Relaxed point defects in CaGd3Tb4N8 (I4/mmm)

Each is one defect in a periodic cell, named by the atoms that it adds and removes. Nearby atoms may have rearranged, and its site needn't be the most stable one. Unless it was free, the lattice is the bulk crystal's, which may come from another functional.

One N vacancy (Ca4Gd12N31Tb16, net moment 83.1 μB), relaxed in r2SCAN:
63
Lattice="-6.9846 -6.9846 0 6.9846 -6.9846 0 0 0 9.9022" pbc="T T T"
N -1.721 -12.181 0
Gd -0.128 -10.326 0
N 1.766 -8.807 0
N -5.197 -8.706 0
N -1.765 -8.749 0
Gd -3.341 -7.113 0
Ca 0.027 -6.958 0
Gd 3.464 -6.965 0
N -1.823 -5.218 0
N 1.777 -5.208 0
Gd 0.019 -3.521 0
Gd 3.457 -3.527 0
Gd -3.39 -3.39 0
N -1.807 -1.807 0
Ca -0.108 -0.108 0
N -3.485 -10.469 2.427
N -3.52 -3.52 2.409
Tb -1.734 -12.222 2.465
N 0.016 -10.49 2.457
Tb -5.238 -8.719 2.465
Tb -1.751 -8.736 2.53
Tb 1.743 -8.734 2.473
N -6.952 -6.952 2.489
N -3.505 -6.969 2.457
N -0.007 -6.991 2.513
N 3.499 -6.99 2.468
Tb -1.749 -5.242 2.473
Tb 1.747 -5.237 2.49
N -0.005 -3.486 2.468
Tb -1.751 -1.751 2.507
Tb -5.227 -5.227 2.691
N -1.704 -12.251 4.951
Gd -0.046 -10.442 4.951
N -5.267 -8.689 4.951
N -1.723 -8.707 4.951
N 1.713 -8.712 4.951
Gd -3.457 -7.03 4.951
Gd 0.015 -6.969 4.951
Gd 3.483 -6.973 4.951
N -5.257 -5.257 4.951
N -1.727 -5.272 4.951
N 1.717 -5.267 4.951
Ca -3.465 -3.465 4.951
Gd 0.012 -3.502 4.951
Ca 3.477 -3.508 4.951
N -1.716 -1.716 4.951
Gd -0.036 -0.036 4.951
Tb -5.227 -5.227 7.211
Tb -1.734 -12.222 7.437
N 0.016 -10.49 7.445
Tb -5.238 -8.719 7.437
Tb -1.751 -8.736 7.372
Tb 1.743 -8.734 7.429
N -6.952 -6.952 7.413
N -3.505 -6.969 7.445
N -0.007 -6.991 7.39
N 3.499 -6.99 7.434
Tb -1.749 -5.242 7.429
Tb 1.747 -5.237 7.413
N -0.005 -3.486 7.434
Tb -1.751 -1.751 7.395
N -3.485 -10.469 7.476
N -3.52 -3.52 7.494
